Relaxed surfaces of Rb2Te3 (Immm)

Miller indices refer to the conventional cell with roughly a = 4.3 Å, b = 8.4 Å, c = 10.6 Å. A slab's termination, or an adsorbate's site, needn't be the most stable one. Unless it was free, the lattice is the bulk crystal's, which may come from another functional.

A (011) slab (4 Rb and 6 Te atoms), relaxed in r2SCAN+rVV10:
10
Lattice="4.3643 0 0 2.1821 6.7592 0 0 0 26.3641" pbc="T T F"
Te 2.182 2.678 8.12
Rb 4.364 5.689 8.082
Te 4.364 1.414 9.833
Te 2.182 0.037 11.539
Rb 2.182 3.738 11.806
Rb 4.364 0.378 14.558
Te 4.364 4.079 14.825
Te 2.182 2.702 16.531
Te 4.364 1.438 18.244
Rb 4.364 5.187 18.282

A (121) slab (10 Rb and 15 Te atoms), relaxed in r2SCAN+rVV10:
25
Lattice="7.1027 0 0 -0.7055 9.3832 0 0 0 28.8452" pbc="T T F"
Rb 4.223 7.534 7.959
Te 4.408 3.946 8.522
Te 0.598 8.403 8.584
Te 6.747 1.278 8.793
Rb 0.87 4.742 9.115
Rb 3.437 1.128 10.745
Te 4.919 4.541 11.294
Te -0.104 2.017 11.474
Te 3.121 6.809 11.463
Rb -0.413 7.732 12.135
Rb 2.215 4.027 13.803
Te 2.499 0.339 14.352
Te 3.751 7.36 14.423
Te 5.708 4.998 14.493
Rb 5.992 1.31 15.042
Rb 0.811 6.988 16.71
Te 1.208 3.32 17.371
Te 4.38 7.912 17.382
Te 3.287 0.796 17.551
Rb 4.769 4.209 18.1
Rb 0.234 0.595 19.73
Te 1.459 4.059 20.052
Te 3.799 1.391 20.324
Te -0.199 6.318 20.261
Rb 3.279 7.186 20.886

A (112) slab (10 Rb and 15 Te atoms), relaxed in r2SCAN+rVV10:
25
Lattice="7.1027 0 0 3.317 8.8057 0 0 0 29.9331" pbc="T T F"
Te 4.497 7.231 7.876
Rb 3.508 3.768 8.48
Te 0.894 1.017 8.83
Rb 8.048 7.726 8.801
Te 7.121 4.335 9.537
Te 2.63 1.204 11.046
Rb 4.913 6.455 11.551
Te 1.867 4.283 11.775
Rb 6.201 1.816 12.088
Te 8.489 7.045 12.616
Te 4.003 3.961 14.215
Rb 2.929 0.406 14.74
Te 3.352 6.849 14.967
Rb 7.561 4.486 15.194
Te 6.487 0.931 15.718
Te 5.318 6.653 17.317
Rb 4.288 3.076 17.846
Te 1.521 0.609 18.158
Rb 8.894 7.242 18.382
Te 7.86 3.688 18.887
Te 3.369 0.557 20.396
Te 2.493 3.875 21.103
Rb 5.758 5.972 21.132
Rb 6.982 1.123 21.453
Te 9.31 6.467 22.057

A (211) slab (12 Rb and 18 Te atoms), relaxed in r2SCAN+rVV10 with the first 10 atoms held:
30
Lattice="7.1027 0 0 -2.6115 13.2637 0 0 0 27.4662" pbc="T T F"
Rb 1.538 8.201 12.095
Te 2.492 4.596 12.174
Te 2.48 12.868 12.697
Te 5.079 7.875 13.22
Rb 6.034 4.271 13.299
Rb 2.173 1.437 14.167
Te 0.516 11.096 14.247
Te 3.115 6.104 14.769
Te 5.714 1.112 15.292
Rb 4.058 10.771 15.371
Rb 3.035 8.486 7.757
Te 3.938 4.957 7.899
Rb 0.397 4.759 8.811
Te 3.823 13.153 8.781
Te -0.62 8.296 9.132
Te 1.918 11.399 9.822
Rb 3.68 1.906 9.89
Te 4.61 6.404 10.241
Te 0.15 1.527 10.893
Rb -1.632 11.074 11.228
Rb 0.125 7.898 16.239
Te 0.954 4.181 16.574
Te 0.986 12.568 17.225
Rb 4.526 3.802 17.576
Te 3.677 7.573 17.644
Te -0.888 10.676 18.335
Rb 0.707 0.949 18.656
Te 1.772 5.818 18.685
Te 4.268 0.75 19.567
Rb 2.56 10.486 19.71

A (132) slab (12 Rb and 18 Te atoms), relaxed in r2SCAN+rVV10:
30
Lattice="7.1027 0 0 -2.0463 12.6706 0 0 0 27.8612" pbc="T T F"
Te 1.864 11.218 7.814
Rb -1.652 12.103 8.203
Rb 2.242 5.489 8.689
Te 4.057 8.723 8.758
Te 5.713 6.432 9.054
Te 2.384 2.059 10.056
Te 2.189 12.468 10.321
Rb 5.951 3.065 10.64
Rb 0.751 8.986 10.696
Te 4.298 10.114 11.176
Te 1.178 5.543 12.287
Rb 4.738 6.68 12.641
Te 3.185 3.213 13.007
Rb -0.465 12.552 12.982
Te 5.069 0.946 13.491
Te -0.18 9.129 14.371
Te 1.704 6.862 14.855
Rb 3.309 10.193 14.88
Rb 0.151 3.395 15.22
Te 3.711 4.532 15.575
Te -1.455 12.631 16.685
Rb 4.138 1.088 17.165
Rb -1.061 7.01 17.221
Te 0.654 10.278 17.541
Te 2.505 8.016 17.805
Te 6.279 3.642 18.808
Te 0.832 1.352 19.103
Rb 2.647 4.586 19.172
Rb 4.495 10.643 19.658
Te 0.98 11.527 20.048

A (123) slab (12 Rb and 18 Te atoms), relaxed in r2SCAN+rVV10:
30
Lattice="7.1027 0 0 -2.4448 11.9597 0 0 0 29.0999" pbc="T T F"
Rb -0.975 10.899 8.019
Te 3.963 5.551 8.747
Te 2.653 11.803 8.746
Te 3.589 8.289 8.948
Rb 0.399 6.261 9.505
Rb 3.024 2.372 10.349
Te 6.898 0.36 10.942
Te -1.795 9.005 11.037
Te -0.56 3.18 11.168
Rb 1.784 9.909 11.902
Rb 4.24 5.782 12.519
Te 0.708 6.604 13.323
Te 2.014 0.594 13.453
Te 1.477 3.49 13.54
Rb 5.564 1.414 14.284
Rb -1.472 9.259 14.816
Te 2.615 7.184 15.56
Te 2.079 10.079 15.647
Te 3.385 4.07 15.777
Rb -0.147 4.892 16.581
Rb 2.309 0.764 17.198
Te 4.652 7.494 17.932
Te 5.888 1.668 18.062
Te 4.297 10.314 18.158
Rb 1.069 8.302 18.751
Rb 3.693 4.412 19.595
Te 0.503 2.384 20.152
Te 0.13 5.122 20.353
Te -1.006 10.831 20.354
Rb 2.623 11.734 21.081

A (114) slab (12 Rb and 18 Te atoms), relaxed in r2SCAN+rVV10:
30
Lattice="9.4097 0 0 -0.8333 9.5486 0 0 0 28.2331" pbc="T T F"
Rb 6.42 9.475 7.904
Te 3.741 0.458 8.146
Te 4.712 3.041 8.722
Te 5.102 6.441 9.213
Rb 1.454 6.909 9.487
Rb 1.35 2.123 10.196
Te 6.992 2.696 10.328
Te 7.451 5.862 10.714
Te 8.139 8.662 11.335
Rb 4.401 9.206 11.558
Rb 4.362 4.409 12.298
Te 0.706 4.914 12.497
Te 1.273 7.813 13.055
Te 2.585 1.307 13.574
Rb 8.288 1.911 13.853
Rb 7.426 6.618 14.38
Te 3.719 7.222 14.659
Te 5.032 0.716 15.178
Te 5.598 3.615 15.736
Rb 1.942 4.12 15.936
Rb 1.07 8.872 16.676
Te 6.742 9.416 16.898
Te 8.263 2.667 17.519
Te 8.722 5.834 17.905
Rb 4.954 6.406 18.037
Rb 4.851 1.62 18.746
Te 1.203 2.088 19.02
Te 1.592 5.489 19.512
Te 2.563 8.071 20.087
Rb 8.461 8.602 20.329

A (101) slab (16 Rb and 24 Te atoms), relaxed in r2SCAN+rVV10 with the first 18 atoms held:
40
Lattice="7.1027 0 0 -3.1503 13.6445 0 0 0 32.0166" pbc="T T F"
Rb 4.93 3.704 12.823
Rb -0.197 10.527 12.823
Te 3.975 0.294 13.994
Te 1.388 3.736 13.994
Te -1.152 7.116 13.994
Te 3.365 10.558 13.994
Rb 0.434 0.326 15.164
Rb 2.41 7.148 15.164
Te 3.352 2.519 16.008
Te -1.774 9.341 16.008
Rb -0.832 4.712 16.852
Rb 1.144 11.534 16.852
Te 5.316 1.302 18.023
Te 2.729 4.744 18.023
Te 0.189 8.124 18.023
Te -2.397 11.566 18.023
Rb 1.774 1.333 19.193
Rb 3.751 8.156 19.193
Te 2.812 7.432 8.283
Rb 3.502 2.573 8.713
Rb -1.531 9.627 8.811
Te 4.683 5.992 9.767
Te 1.963 9.592 9.831
Te 0.006 2.826 9.966
Te -0.528 12.886 9.993
Rb 2.979 13.037 10.949
Rb 1.112 6.079 11.138
Te 1.87 1.453 11.731
Te 4.061 8.381 12.197
Te 4.62 3.479 19.82
Te -0.293 10.407 20.286
Rb 0.466 5.781 20.879
Rb 2.551 12.468 21.067
Te -1.044 12.618 22.024
Te 1.572 9.034 22.05
Te -0.385 2.269 22.185
Te 3.997 5.868 22.25
Rb 3.108 2.233 23.206
Rb -1.924 9.287 23.303
Te 5.868 4.428 23.733

A (103) slab (12 Rb and 18 Te atoms), relaxed in r2SCAN+rVV10:
30
Lattice="8.5337 0 0 -4.2668 8.3867 0 0 0 32.2677" pbc="T T F"
Te 1.955 8.149 7.942
Rb 0.323 4.88 8.231
Te -0.572 1.462 9.252
Rb 4.154 6.364 10.314
Te 6.399 3.353 10.594
Te 2.264 3.378 10.798
Rb 4.301 0.342 11.006
Te 0.294 5.065 12.03
Rb 0.024 1.497 13.045
Te -2.199 6.844 13.354
Te 2.151 6.815 13.43
Rb 4.298 3.75 13.81
Te 4.087 0.134 14.745
Rb -0.067 4.91 15.763
Te 6.424 1.792 16.129
Te 2.11 1.875 16.139
Rb 4.334 7.143 16.504
Te 4.447 3.533 17.523
Rb -0.031 8.303 18.458
Te 2.116 5.238 18.838
Te -2.068 5.21 18.914
Rb -0.024 2.169 19.222
Te 3.973 6.989 20.237
Rb 4.233 3.325 21.262
Te 6.27 0.289 21.47
Te 2.135 0.314 21.674
Rb 0.112 5.69 21.954
Te 0.572 2.205 23.016
Rb 3.943 7.173 24.037
Te 2.312 3.904 24.325

A (213) slab (12 Rb and 18 Te atoms), relaxed in r2SCAN+rVV10 with the first 12 atoms held:
30
Lattice="7.1027 0 0 -1.8095 15.1959 0 0 0 26.5211" pbc="T T F"
Rb 2.41 9.339 11.335
Te 5.328 11.678 11.568
Rb 1.144 14.016 11.8
Te 3.975 2.42 12.024
Te 4.705 14.357 12.92
Rb 0.434 2.761 13.144
Te 3.352 5.1 13.377
Rb -0.832 7.438 13.609
Te 0.189 11.038 13.833
Te 2.729 7.779 14.729
Rb 3.751 11.379 14.953
Te -0.434 13.717 15.186
Te 4.078 9.758 8.137
Rb -0.242 12.008 8.051
Te 2.859 0.265 8.474
Te 3.23 12.284 8.989
Rb 6.365 0.535 9.455
Te 2.295 2.716 9.79
Rb 4.828 5.434 9.937
Te 5.989 8.873 9.973
Te 1.306 5.834 11.11
Te 5.263 4.324 15.486
Rb 4.233 0.795 15.657
Te 0.65 1.082 16.363
Rb 1.782 4.564 16.701
Te 4.437 7.396 16.965
Te 1.424 12.878 17.268
Rb 0.57 9.451 17.481
Te 4.126 9.76 18.388
Rb 5.069 13.409 18.424

A (213) slab (24 Rb and 36 Te atoms), relaxed in r2SCAN+rVV10:
60
Lattice="14.2054 0 0 -1.8095 15.1959 0 0 0 26.7534" pbc="T T F"
Rb 6.759 11.768 8.023
Rb -0.037 12.208 8.197
Te 11.315 10.001 8.255
Te 2.817 0.543 8.462
Te 10.095 0.03 8.599
Te 10.312 12.514 9.136
Te 3.405 12.301 9.163
Rb 13.507 0.736 9.43
Rb 6.395 0.445 9.474
Te 2.277 2.956 9.754
Te 9.589 2.523 9.899
Rb 11.977 5.446 10.004
Rb 4.921 5.592 9.969
Te 5.96 8.995 10.113
Te 13.049 9.064 10.253
Rb 2.487 9.34 10.916
Te 1.252 5.992 11.142
Te 8.583 5.67 11.242
Rb 9.317 9.331 11.251
Te 5.275 11.552 11.332
Te 12.413 11.758 11.653
Rb 1.372 14.012 11.725
Te 3.982 2.581 11.998
Rb 8.136 13.884 12.004
Te 11.221 2.264 12.161
Te 4.705 14.459 12.918
Rb 0.513 2.892 13.053
Te 11.896 14.404 13.05
Rb 7.588 2.686 13.241
Te 3.312 5.21 13.327
Te 10.495 4.989 13.426
Rb 6.219 7.513 13.513
Rb 13.294 7.308 13.701
Te 0.102 10.991 13.703
Te 7.293 10.936 13.836
Te 2.586 7.935 14.593
Rb 3.862 11.511 14.749
Te 9.825 7.618 14.755
Rb 10.625 11.383 15.028
Te -0.415 13.637 15.1
Te 6.723 13.843 15.422
Rb 4.49 0.868 15.502
Te 5.224 4.529 15.512
Te 12.555 4.207 15.611
Rb 11.32 0.859 15.838
Te 0.758 1.136 16.5
Te 7.847 1.204 16.64
Rb 1.83 4.753 16.75
Rb 8.886 4.607 16.785
Te 4.218 7.676 16.854
Te 11.53 7.243 17
Rb 0.3 9.463 17.323
Rb 7.412 9.754 17.279
Te 1.685 12.881 17.617
Te 8.593 13.094 17.59
Te 3.712 10.169 18.154
Te 10.99 9.656 18.292
Te 2.492 0.198 18.498
Rb 12.034 13.187 18.556
Rb 5.239 13.627 18.731

A (001) slab (6 Rb and 9 Te atoms), relaxed in r2SCAN+rVV10:
15
Lattice="4.3643 0 0 0 8.5337 0 0 0 30.7767" pbc="T T F"
Rb 0 0 8.262
Te 0 4.267 10.032
Te 2.182 2.127 10.133
Te 2.182 6.407 10.133
Rb 0 0 12.373
Rb 2.182 4.267 13.149
Te 2.182 0 15.388
Te 0 2.159 15.388
Te 0 6.375 15.388
Rb 2.182 4.267 17.628
Rb 0 0 18.404
Te 2.182 2.127 20.644
Te 2.182 6.407 20.644
Te 0 4.267 20.745
Rb 0 0 22.515
